Relaxed structures: F-43m CdS(110) on I-42d CuGaS2(110)

3 cells of CdS(110) on 2 of CuGaS2(110), with [1-1-2] along [1-10]; the film is strained by +4.5% and +3.0% in the plane and −3.7% along its normal. The learned potential PET-MAD placed the film on the substrate, for up to three pairs of terminations. DFT then relaxed up to 6 Å on each side of the interface, with the rest of the substrate held and the rest of the film rigid, and the same atoms of each slab alone.

The strained slab of F-43m CdS(110) alone (33 Cd and 33 S atoms), relaxed in r2SCAN+rVV10:
66
Lattice="4.3727 6.0972 0 -8.5019 6.0972 0 0 0 33.6" pbc="T T F"
S -0.82 2.194 6.756
S -5.031 8.291 6.758
S -0.739 8.289 6.756
Cd -7.176 7.201 7.353
Cd -2.886 7.2 7.352
Cd 1.408 7.2 7.351
Cd -5.092 3.752 8.734
Cd -0.801 3.753 8.734
Cd -5.011 9.851 8.735
S 1.351 5.177 8.85
S -2.94 5.178 8.851
S -2.858 11.273 8.851
S -0.842 2.128 10.792
S -5.053 8.225 10.793
S -0.76 8.225 10.793
Cd -7.203 6.786 10.874
Cd -2.912 6.787 10.875
Cd 1.38 6.786 10.874
Cd -5.103 3.698 12.809
Cd -0.812 3.698 12.809
S -2.951 5.139 12.808
S 1.341 5.139 12.808
Cd -5.022 9.795 12.809
S -2.87 11.237 12.808
S -0.846 2.091 14.803
Cd -7.208 6.746 14.804
Cd -2.917 6.746 14.804
Cd 1.375 6.746 14.804
S -5.056 8.188 14.803
S -0.765 8.188 14.803
Cd -5.103 3.698 16.799
Cd -0.812 3.698 16.799
S -2.951 5.139 16.798
S 1.341 5.139 16.798
Cd -5.022 9.795 16.799
S -2.87 11.237 16.798
S -0.846 2.091 18.793
Cd -7.208 6.746 18.794
Cd -2.917 6.746 18.794
Cd 1.375 6.746 18.794
S -5.056 8.188 18.793
S -0.765 8.188 18.793
Cd -5.103 3.698 20.789
Cd -0.812 3.698 20.789
S -2.951 5.139 20.788
S 1.341 5.139 20.788
Cd -5.022 9.795 20.789
S -2.87 11.237 20.788
Cd -7.202 6.784 22.724
Cd -2.91 6.784 22.724
Cd 1.381 6.784 22.724
S -0.841 2.126 22.804
S -5.051 8.223 22.804
S -0.759 8.223 22.804
S -2.939 5.179 24.75
S 1.353 5.179 24.75
S -2.858 11.276 24.75
Cd -5.091 3.75 24.865
Cd -0.799 3.75 24.865
Cd -5.01 9.847 24.865
Cd -7.177 7.201 26.249
Cd -2.886 7.201 26.249
Cd 1.406 7.201 26.249
S -0.824 2.197 26.844
S -5.034 8.295 26.844
S -0.743 8.295 26.844
